Relaxed structures: R3m Ga3PO7(11-20) on P63/mmc AgAlO2(11-20)

2 cells of Ga3PO7(11-20) on 1 of AgAlO2(11-20), with [1-10-1] along [1-100]; the film is strained by +3.5% and −4.3% in the plane and +1.2% along its normal. The learned potential PET-MAD placed the film on the substrate, for up to three pairs of terminations. DFT then relaxed up to 6 Å on each side of the interface, with the rest of the substrate held and the rest of the film rigid, and the same atoms of each slab alone.

The interface (26 Ag, 26 Al, 30 Ga, 122 O and 10 P atoms), relaxed in r2SCAN+rVV10:
214
Lattice="4.9696 0 0 0 12.2236 0 0 0 51.2" pbc="T T F"
Ag 3.475 3.053 6.706
Ag 1.503 9.163 6.708
O 3.514 0.934 6.769
O 3.511 5.17 6.773
O 1.46 7.045 6.769
O 1.459 11.281 6.776
Al 0.001 6.108 7.071
Al 0.001 12.221 7.072
Al 2.485 6.11 8.127
Al 2.485 12.222 8.126
Ag 0.902 3.055 8.204
Ag 4.072 9.167 8.203
O 0.892 0.98 8.29
O 0.891 5.129 8.29
O 4.079 7.09 8.289
O 4.079 11.242 8.291
Al 4.969 0 9.747
O 3.331 0.947 9.671
Ag 3.35 3.056 9.654
O 3.33 5.163 9.673
Al 4.969 6.112 9.747
O 1.64 7.058 9.671
Ag 1.623 9.167 9.653
O 1.639 11.276 9.672
Al 2.484 0.001 11.1
O 0.833 0.955 11.136
Ag 0.843 3.057 11.108
O 0.832 5.155 11.136
Al 2.485 6.112 11.1
O 4.137 7.067 11.136
Ag 4.129 9.168 11.108
O 4.136 11.268 11.137
Al 0 0 12.555
O 3.313 0.954 12.555
Ag 3.313 3.056 12.555
O 3.313 5.158 12.555
Al 0 6.112 12.555
O 1.657 7.065 12.555
Ag 1.657 9.168 12.555
O 1.657 11.27 12.555
Al 2.485 0 13.99
O 0.828 0.954 13.99
Ag 0.828 3.056 13.99
O 0.828 5.158 13.99
Al 2.485 6.112 13.99
O 4.141 7.065 13.99
Ag 4.141 9.168 13.99
O 4.141 11.27 13.99
Al 0 0 15.424
O 3.313 0.954 15.424
Ag 3.313 3.056 15.424
O 3.313 5.158 15.424
Al 0 6.112 15.424
O 1.657 7.065 15.424
Ag 1.657 9.168 15.424
O 1.657 11.27 15.424
Al 2.485 0 16.859
O 0.828 0.954 16.859
Ag 0.828 3.056 16.859
O 0.828 5.158 16.859
Al 2.485 6.112 16.859
O 4.141 7.065 16.859
Ag 4.141 9.168 16.859
O 4.141 11.27 16.859
Al 0 0 18.293
O 3.313 0.954 18.293
Ag 3.313 3.056 18.293
O 3.313 5.158 18.293
Al 0 6.112 18.293
O 1.657 7.065 18.293
Ag 1.657 9.168 18.293
O 1.657 11.27 18.293
Al 2.448 0.003 19.721
O 0.79 0.955 19.732
O 0.864 5.155 19.732
Al 2.516 6.112 19.717
O 4.172 7.061 19.732
Ag 4.127 9.163 19.74
O 4.102 11.262 19.722
Ag 0.83 3.054 19.769
Al 4.889 -0.001 21.146
O 3.247 0.954 21.134
Ag 3.319 3.053 21.244
O 3.384 5.156 21.167
Al 0.071 6.103 21.157
O 1.718 7.07 21.153
Ag 1.618 9.181 21.183
O 1.567 11.287 21.177
Al 2.586 6.121 22.549
Al 2.368 0.072 22.585
O 0.712 0.941 22.639
O 0.943 5.159 22.612
O 4.24 7.062 22.599
Ag 4.059 9.144 22.642
O 3.969 11.225 22.572
Ag 0.836 3.054 22.729
O 3.262 0.996 23.899
Al 4.709 12.167 23.947
O 3.526 5.179 24.049
Al 0.142 6.155 24.023
O 1.787 7.066 23.981
O 1.369 11.233 24.017
Ag 1.525 9.121 24.082
Ag 3.354 3.034 24.254
O 4.472 7.598 25.337
Ga 2.553 5.977 25.374
O 0.872 5.193 25.454
O 3.982 11.394 25.531
Ga 2.172 11.487 25.642
O 1.417 0.951 25.889
P 4.017 7.785 26.791
O 3.021 4.138 26.851
O 1.223 10.324 26.852
O 0.245 2.791 27.003
Ga 1.264 4.403 27.042
O 2.783 6.874 26.957
O 3.531 9.225 27.106
P 0.98 1.453 27.266
Ga 4.498 10.94 27.272
O 0.128 7.527 27.816
O 0.037 0.451 27.892
O 2.155 1.761 28.186
Ga 3.963 3.653 28.391
O 0.445 4.969 28.546
Ga 2.012 9.742 28.48
O 3.102 11.264 28.515
Ga 3.135 0.683 29.416
Ga 0.626 6.663 29.393
O 2.002 8.117 29.387
O 4.253 2.205 29.571
O 3.124 4.681 29.634
O 0.692 10.565 29.637
O 2.002 0.906 30.935
Ga 0.478 1.913 30.938
O 1.241 3.624 30.946
P 2.391 4.617 30.938
O 1.775 6.066 30.936
O 4.487 7.018 30.935
Ga 2.963 8.024 30.938
O 3.726 9.736 30.946
P 4.876 10.728 30.938
O 4.26 12.178 30.936
O 3.22 4.588 32.198
O 0.736 10.7 32.198
Ga 3.081 0.642 32.469
O 4.379 2.053 32.462
Ga 0.596 6.754 32.469
O 1.894 8.164 32.462
Ga 4.326 3.699 33.396
O 0.653 5.112 33.408
Ga 1.841 9.811 33.396
O 3.138 11.224 33.408
O 1.968 1.522 33.666
O 4.453 7.634 33.666
O 4.968 0.568 34.939
P 1.149 1.561 34.931
O 0.533 3.011 34.93
O 3.244 3.962 34.928
Ga 1.72 4.969 34.932
O 2.483 6.68 34.939
P 3.634 7.673 34.931
O 3.018 9.122 34.93
O 0.759 10.073 34.928
Ga 4.205 11.08 34.932
O 1.978 1.532 36.191
O 4.463 7.644 36.191
Ga 4.323 3.698 36.462
O 0.652 5.108 36.456
Ga 1.839 9.81 36.462
O 3.136 11.22 36.456
Ga 3.083 0.643 37.389
O 4.38 2.056 37.402
Ga 0.599 6.755 37.389
O 1.895 8.168 37.402
O 3.211 4.578 37.66
O 0.726 10.69 37.66
O 2.002 0.906 38.922
Ga 0.478 1.913 38.925
O 1.241 3.624 38.933
P 2.391 4.617 38.925
O 1.775 6.066 38.923
O 4.487 7.018 38.922
Ga 2.963 8.024 38.925
O 3.726 9.736 38.933
P 4.876 10.728 38.925
O 4.26 12.178 38.923
O 3.295 4.602 40.127
O 0.81 10.713 40.127
O 4.326 2.048 40.429
O 1.842 8.16 40.429
Ga 3.099 0.594 40.472
Ga 0.614 6.705 40.472
Ga 4.409 3.763 41.344
O 0.856 5.078 41.305
Ga 1.924 9.875 41.344
O 3.34 11.19 41.305
O 1.92 0.779 42.199
O 4.405 6.891 42.199
O 0.878 2.978 42.476
O 3.362 9.09 42.476
O 3.515 4.021 42.876
Ga 1.859 4.567 42.859
O 1.03 10.132 42.876
Ga 4.344 10.678 42.859
O 4.478 0.996 43.018
P 0.904 1.584 43.048
O 1.994 7.108 43.018
P 3.389 7.696 43.048
Ga 2.94 0.442 44.001
Ga 0.456 6.554 44.001
O 1.548 1.526 44.465
O 1.087 5.013 44.451
O 4.032 7.638 44.465
O 3.572 11.125 44.451

The strained slab of R3m Ga3PO7(11-20) alone (30 Ga, 70 O and 10 P atoms), relaxed in r2SCAN+rVV10:
110
Lattice="4.9696 0 0 0 12.2236 0 0 0 33.6" pbc="T T F"
O 1.416 5.217 7.187
O 3.551 11.221 7.334
O 1.377 0.857 7.723
Ga 3.057 5.705 7.709
O 4.156 7.192 7.651
Ga 1.861 11.323 7.717
O 0.294 2.807 8.839
O 3.129 4.136 8.842
Ga 1.284 4.406 8.816
O 0.863 10.237 8.787
O 3.133 9.142 9.018
P 0.894 1.401 9.085
P 3.674 7.704 9.06
Ga 4.162 10.944 9.053
O 2.574 6.701 9.388
O 4.785 0.467 9.602
O 2.023 1.633 10.085
O 4.809 7.78 10.065
O 0.462 5.017 10.349
Ga 4.069 3.667 10.39
Ga 1.777 9.722 10.433
O 2.93 11.223 10.429
Ga 3.056 0.649 11.341
Ga 0.614 6.672 11.34
O 1.87 8.166 11.425
O 4.24 2.148 11.468
O 3.116 4.63 11.606
O 0.613 10.637 11.578
O 1.955 0.894 12.888
Ga 0.431 1.901 12.891
O 1.194 3.613 12.899
P 2.344 4.605 12.891
O 1.728 6.055 12.889
O 4.439 7.006 12.888
Ga 2.916 8.013 12.891
O 3.679 9.725 12.899
P 4.829 10.717 12.891
O 4.213 12.167 12.889
O 3.173 4.576 14.151
O 0.688 10.688 14.151
Ga 3.034 0.631 14.422
O 4.332 2.041 14.415
Ga 0.549 6.743 14.422
O 1.847 8.153 14.415
Ga 4.279 3.687 15.349
Ga 1.794 9.799 15.349
O 0.606 5.1 15.361
O 3.091 11.212 15.361
O 1.921 1.511 15.62
O 4.406 7.623 15.62
O 4.921 0.557 16.893
P 1.102 1.549 16.885
O 0.486 2.999 16.883
O 3.197 3.95 16.882
Ga 1.673 4.957 16.885
O 2.436 6.669 16.893
P 3.587 7.661 16.885
O 2.971 9.111 16.883
O 0.712 10.062 16.882
Ga 4.158 11.069 16.885
O 1.931 1.52 18.145
O 4.416 7.632 18.145
Ga 4.276 3.687 18.416
O 0.605 5.097 18.409
Ga 1.791 9.799 18.416
O 3.089 11.209 18.409
Ga 3.036 0.631 19.343
Ga 0.551 6.743 19.343
O 4.333 2.044 19.355
O 1.848 8.156 19.355
O 3.164 4.567 19.613
O 0.679 10.678 19.613
O 1.955 0.894 20.875
Ga 0.431 1.901 20.878
O 1.194 3.613 20.886
P 2.344 4.605 20.878
O 1.728 6.055 20.877
O 4.439 7.006 20.875
Ga 2.916 8.013 20.878
O 3.679 9.725 20.886
P 4.829 10.717 20.878
O 4.213 12.167 20.877
O 3.248 4.59 22.081
O 0.763 10.702 22.081
Ga 3.052 0.582 22.425
O 4.279 2.037 22.382
Ga 0.567 6.694 22.425
O 1.794 8.149 22.382
Ga 4.362 3.751 23.298
O 0.808 5.067 23.258
Ga 1.877 9.863 23.298
O 3.293 11.178 23.258
O 1.873 0.767 24.153
O 4.358 6.879 24.153
O 0.831 2.967 24.429
O 3.315 9.079 24.429
O 3.468 4.009 24.829
Ga 1.812 4.555 24.813
O 0.983 10.121 24.829
Ga 4.297 10.667 24.813
O 4.431 0.984 24.971
P 0.857 1.572 25.001
O 1.946 7.096 24.971
P 3.341 7.684 25.001
Ga 2.893 0.431 25.954
Ga 0.408 6.543 25.954
O 1.501 1.514 26.418
O 1.04 5.002 26.404
O 3.985 7.626 26.418
O 3.525 11.114 26.404

The interface (26 Ag, 26 Al, 30 Ga, 122 O and 10 P atoms), relaxed in r2SCAN+rVV10:
214
Lattice="4.9696 0 0 0 12.2236 0 0 0 51.2" pbc="T T F"
O 3.514 0.934 6.718
Ag 3.475 3.053 6.655
O 3.511 5.17 6.722
O 1.46 7.045 6.719
Ag 1.503 9.163 6.657
O 1.459 11.281 6.725
Al 0.001 6.108 7.02
Al 0.001 12.221 7.021
Al 2.485 6.11 8.076
Al 2.485 12.222 8.075
O 0.892 0.98 8.239
Ag 0.902 3.055 8.153
O 0.891 5.129 8.24
O 4.079 7.09 8.238
Ag 4.072 9.167 8.152
O 4.079 11.242 8.241
O 3.331 0.947 9.62
Ag 3.35 3.056 9.603
O 3.33 5.163 9.622
O 1.64 7.058 9.62
Ag 1.623 9.167 9.602
O 1.639 11.276 9.621
Al 4.969 0 9.696
Al 4.969 6.112 9.696
Al 2.484 0.001 11.049
Al 2.485 6.112 11.05
O 0.833 0.955 11.085
Ag 0.843 3.057 11.058
O 0.832 5.155 11.085
O 4.137 7.067 11.085
Ag 4.129 9.168 11.058
O 4.136 11.268 11.086
Al 0 0 12.504
O 3.313 0.954 12.504
Ag 3.313 3.056 12.504
O 3.313 5.158 12.504
Al 0 6.112 12.504
O 1.657 7.065 12.504
Ag 1.657 9.168 12.504
O 1.657 11.27 12.504
Al 2.485 0 13.939
O 0.828 0.954 13.939
Ag 0.828 3.056 13.939
O 0.828 5.158 13.939
Al 2.485 6.112 13.939
O 4.141 7.065 13.939
Ag 4.141 9.168 13.939
O 4.141 11.27 13.939
Al 0 0 15.373
O 3.313 0.954 15.373
Ag 3.313 3.056 15.373
O 3.313 5.158 15.373
Al 0 6.112 15.373
O 1.657 7.065 15.373
Ag 1.657 9.168 15.373
O 1.657 11.27 15.373
Al 2.485 0 16.808
O 0.828 0.954 16.808
Ag 0.828 3.056 16.808
O 0.828 5.158 16.808
Al 2.485 6.112 16.808
O 4.141 7.065 16.808
Ag 4.141 9.168 16.808
O 4.141 11.27 16.808
Al 0 0 18.243
O 3.313 0.954 18.243
Ag 3.313 3.056 18.243
O 3.313 5.158 18.243
Al 0 6.112 18.243
O 1.657 7.065 18.243
Ag 1.657 9.168 18.243
O 1.657 11.27 18.243
Al 2.454 0.011 19.654
O 0.799 0.975 19.653
Ag 0.826 3.072 19.675
O 0.866 5.161 19.709
Al 2.521 6.134 19.696
O 4.178 7.062 19.691
Ag 4.135 9.165 19.71
O 4.11 11.274 19.675
O 3.261 1.009 21.034
Al 4.904 0.042 21.064
Ag 3.303 3.111 21.074
O 1.722 7.1 21.086
O 1.584 11.333 21.13
O 3.392 5.198 21.192
Al 0.087 6.138 21.162
Ag 1.635 9.209 21.165
Al 2.391 0.141 22.488
O 0.741 1.056 22.522
O 4.011 11.317 22.512
Ag 0.794 3.17 22.578
O 0.983 5.241 22.645
Al 2.586 6.245 22.61
O 4.244 7.112 22.589
Ag 4.097 9.215 22.632
Al 4.767 0.071 23.835
O 3.295 1.121 23.759
O 1.795 7.295 23.833
Ag 3.243 3.146 23.877
O 1.449 11.434 23.991
Al 0.23 6.473 24.078
Ag 1.622 9.306 24.073
O 3.632 5.215 24.199
O 4.57 7.854 25.341
O 0.903 5.446 25.509
O 4.117 11.676 25.458
Ga 2.306 11.842 25.559
Ga 4.469 4.316 25.653
O 1.727 1.357 25.87
P 4.104 8.072 26.773
O 0.572 3.238 26.949
O 1.411 10.746 26.852
Ga 1.986 5.636 26.957
O 3.659 9.549 27.038
O 3.37 4.434 27.09
O 2.879 7.216 27.085
P 1.198 1.844 27.224
Ga 4.666 11.29 27.202
O 0.107 0.895 27.691
O 0.252 7.886 27.804
O 2.285 2.052 28.255
Ga 2.246 10.143 28.448
Ga 4.588 4.141 28.541
O 0.967 5.474 28.502
O 3.396 11.601 28.536
Ga 3.443 1.071 29.381
Ga 0.922 7.153 29.398
O 2.252 8.56 29.421
O 4.604 2.593 29.556
O 1.013 11.023 29.634
O 3.546 5.109 29.68
O 4.594 0.38 30.938
O 2.335 1.331 30.936
Ga 0.811 2.338 30.939
O 1.575 4.05 30.947
P 2.725 5.042 30.939
O 2.109 6.492 30.938
O 4.82 7.443 30.936
Ga 3.296 8.45 30.939
O 4.059 10.162 30.947
P 0.24 11.154 30.939
O 3.554 5.014 32.199
O 1.069 11.125 32.199
Ga 3.414 1.068 32.471
O 4.712 2.478 32.464
Ga 0.93 7.18 32.471
O 2.228 8.59 32.464
Ga 4.659 4.125 33.397
O 0.986 5.537 33.41
Ga 2.175 10.236 33.397
O 3.471 11.649 33.41
O 2.302 1.948 33.668
O 4.787 8.06 33.668
O 0.332 0.994 34.941
P 1.482 1.986 34.933
O 0.866 3.436 34.931
O 3.578 4.387 34.93
Ga 2.054 5.394 34.933
O 2.817 7.106 34.941
P 3.967 8.098 34.933
O 3.351 9.548 34.931
O 1.093 10.499 34.93
Ga 4.539 11.506 34.933
O 2.312 1.958 36.193
O 4.796 8.069 36.193
Ga 4.657 4.124 36.464
O 0.985 5.534 36.457
Ga 2.172 10.236 36.464
O 3.47 11.646 36.457
Ga 3.417 1.069 37.391
O 4.714 2.482 37.403
Ga 0.932 7.181 37.391
O 2.229 8.593 37.403
O 3.544 5.004 37.661
O 1.06 11.116 37.661
O 4.594 0.38 38.925
O 2.335 1.331 38.923
Ga 0.811 2.338 38.927
O 1.575 4.05 38.934
P 2.725 5.042 38.927
O 2.109 6.492 38.925
O 4.82 7.443 38.923
Ga 3.296 8.45 38.927
O 4.059 10.162 38.934
P 0.24 11.154 38.927
O 3.482 5.049 40.242
O 0.997 11.161 40.242
O 4.551 2.558 40.283
O 2.066 8.669 40.283
Ga 3.385 1.028 40.498
Ga 0.9 7.14 40.498
Ga 4.607 4.04 41.327
Ga 2.123 10.152 41.327
O 0.841 5.43 41.441
O 3.326 11.541 41.441
O 2.316 2.048 41.662
O 4.801 8.16 41.662
O 0.099 0.98 42.129
O 2.584 7.091 42.129
P 1.287 1.798 42.77
Ga 2.129 5.475 42.788
P 3.772 7.91 42.77
Ga 4.614 11.586 42.788
O 3.598 4.387 42.905
O 1.113 10.499 42.905
O 0.747 3.198 43.134
O 3.232 9.31 43.134
O 1.753 0.886 43.932
O 4.238 6.998 43.932
Ga 4.854 5.112 44.021
Ga 2.37 11.224 44.021
O 1.529 5.504 44.54
O 4.014 11.615 44.54

The strained slab of R3m Ga3PO7(11-20) alone (30 Ga, 70 O and 10 P atoms), relaxed in r2SCAN+rVV10:
110
Lattice="4.9696 0 0 0 12.2236 0 0 0 33.6" pbc="T T F"
O 1.344 5.551 7.223
O 3.832 11.669 7.226
O 1.703 1.406 7.595
Ga 4.632 5.751 7.609
O 4.194 7.521 7.594
Ga 2.148 11.861 7.612
O 3.645 4.659 8.686
O 1.162 10.764 8.685
O 0.795 3.386 8.876
Ga 1.997 5.378 8.926
O 3.288 9.504 8.876
Ga 4.484 11.487 8.929
P 1.261 1.937 8.99
P 3.745 8.051 8.987
O 0.138 1.005 9.448
O 2.611 7.126 9.434
O 2.426 2.002 9.97
O 4.902 8.108 9.976
Ga 4.593 4.098 10.316
O 0.844 5.526 10.347
Ga 2.11 10.21 10.317
O 3.326 11.639 10.347
Ga 3.428 1.088 11.253
Ga 0.942 7.198 11.253
O 4.611 2.587 11.389
O 2.127 8.696 11.387
O 3.458 5.026 11.47
O 0.972 11.135 11.47
O 4.577 0.396 12.787
O 2.319 1.347 12.786
Ga 0.795 2.354 12.789
O 1.558 4.065 12.797
P 2.708 5.058 12.789
O 2.092 6.507 12.787
O 4.803 7.458 12.786
Ga 3.28 8.465 12.789
O 4.043 10.177 12.797
P 0.223 11.169 12.789
O 3.537 5.029 14.049
O 1.053 11.141 14.049
Ga 3.398 1.083 14.32
O 4.696 2.493 14.313
Ga 0.913 7.195 14.32
O 2.211 8.605 14.313
Ga 4.643 4.14 15.247
Ga 2.158 10.252 15.247
O 0.97 5.553 15.259
O 3.455 11.665 15.259
O 2.285 1.963 15.517
O 4.77 8.075 15.517
O 0.316 1.009 16.79
P 1.466 2.002 16.783
O 0.85 3.451 16.781
O 3.561 4.403 16.78
Ga 2.037 5.409 16.783
O 2.8 7.121 16.79
P 3.95 8.113 16.783
O 3.335 9.563 16.781
O 1.076 10.514 16.78
Ga 4.522 11.521 16.783
O 2.295 1.973 18.042
O 4.78 8.085 18.042
Ga 4.64 4.139 18.314
O 0.969 5.549 18.307
Ga 2.155 10.251 18.314
O 3.453 11.661 18.307
Ga 3.4 1.084 19.24
Ga 0.915 7.196 19.24
O 4.697 2.497 19.253
O 2.212 8.609 19.253
O 3.528 5.019 19.511
O 1.043 11.131 19.511
O 4.577 0.396 20.774
O 2.319 1.347 20.773
Ga 0.795 2.354 20.776
O 1.558 4.065 20.784
P 2.708 5.057 20.776
O 2.092 6.507 20.774
O 4.803 7.458 20.773
Ga 3.28 8.465 20.776
O 4.043 10.177 20.784
P 0.223 11.169 20.776
O 4.534 2.573 22.133
O 3.466 5.064 22.091
O 2.049 8.685 22.133
O 0.981 11.176 22.091
Ga 3.368 1.043 22.348
Ga 0.884 7.155 22.348
Ga 4.591 4.055 23.177
Ga 2.106 10.167 23.177
O 0.825 5.445 23.291
O 3.309 11.557 23.291
O 2.3 2.063 23.511
O 4.784 8.175 23.511
O 0.083 0.995 23.979
O 2.567 7.107 23.979
P 1.27 1.813 24.62
Ga 2.113 5.49 24.637
P 3.755 7.925 24.62
Ga 4.598 11.602 24.637
O 3.581 4.402 24.754
O 1.097 10.514 24.754
O 0.731 3.213 24.983
O 3.216 9.325 24.983
O 1.737 0.901 25.782
O 4.221 7.013 25.782
Ga 4.838 5.128 25.87
Ga 2.353 11.239 25.87
O 1.512 5.519 26.39
O 3.997 11.63 26.39
